Relaxed crystal structures

DyWO4 (P2/c), relaxed in HSE06+D3:
{"group": "P2/c", "cell": {"a": 5.079, "b": 5.402, "c": 5.211, "beta": 97.17}, "sites": [["Dy", "2e", 0, 0.2377, 0.25], ["W", "2f", 0.5, 0.6945, 0.25], ["O", "4g", 0.245, 0.086, 0.6095], ["O", "4g", 0.2672, 0.4354, 0.9872]]}

ScWO4 (P-1), relaxed in HSE06+D3:
{"group": "P-1", "cell": {"a": 4.793, "b": 5.572, "c": 5.052, "alpha": 87.8, "beta": 94.15, "gamma": 90.96}, "sites": [["Sc", "2i", 0.5126, 0.6592, 0.2313], ["W", "2i", -0.0106, 0.1377, 0.282], ["O", "2i", 0.2495, 0.8699, 0.4262], ["O", "2i", 0.7989, 0.8891, 0.0752], ["O", "2i", 0.2505, 0.3603, 0.3936], ["O", "2i", 0.7297, 0.3699, 0.1073]]}

BaWO4 (I41/a), relaxed in HSE06+D3:
{"group": "I4_1/a", "origin": 2, "cell": {"a": 5.6, "c": 12.531}, "sites": [["Ba", "4a", 0, 0.25, 0.125], ["W", "4b", 0, 0.25, 0.625], ["O", "16f", 0.1272, 0.02, 0.704]]}

LaWN3 (R3c), relaxed in HSE06+D3:
{"group": "R3c", "cell": {"a": 5.609, "c": 13.697}, "sites": [["La", "6a", 0, 0, 0], ["W", "6a", 0, 0, 0.2471], ["N", "18b", 0.0021, 0.4523, 0.0165]]}

Ba2W2N5 (C2/m), relaxed in HSE06+D3:
{"group": "C2/m", "cell": {"a": 11.53, "b": 3.935, "c": 6.535, "beta": 100.52}, "sites": [["Ba", "4i", 0.4085, 0, 0.6749], ["W", "4i", 0.1483, 0, 0.8985], ["N", "2a", 0, 0, 0], ["N", "4i", 0.1255, 0, 0.6232], ["N", "4i", 0.3232, 0, 0.0247]]}

Ba2W2N5 (P21/c), relaxed in HSE06+D3:
{"group": "P2_1/c", "cell": {"a": 9.47, "b": 6.027, "c": 13.36, "beta": 113.26}, "sites": [["Ba", "4e", 0.3693, 0.7674, 0.3921], ["Ba", "4e", 0.1212, 0.2386, 0.4542], ["W", "4e", 0.0289, 0.2286, 0.1798], ["W", "4e", 0.4026, 0.2747, 0.2744], ["N", "4e", 1.0484, 0.9586, 0.2583], ["N", "4e", 0.5214, 0.5212, 0.2698], ["N", "4e", 0.2064, 0.339, 0.1666], ["N", "4e", 0.8865, 0.1912, 0.0465], ["N", "4e", 0.3923, 0.2414, 0.4064]]}

SrWO4 (I41/a), relaxed in HSE06+D3:
{"group": "I4_1/a", "origin": 2, "cell": {"a": 5.391, "c": 11.802}, "sites": [["Sr", "4a", 0, 0.25, 0.125], ["W", "4b", 0, 0.25, 0.625], ["O", "16f", 0.1426, 0.0153, 0.708]]}
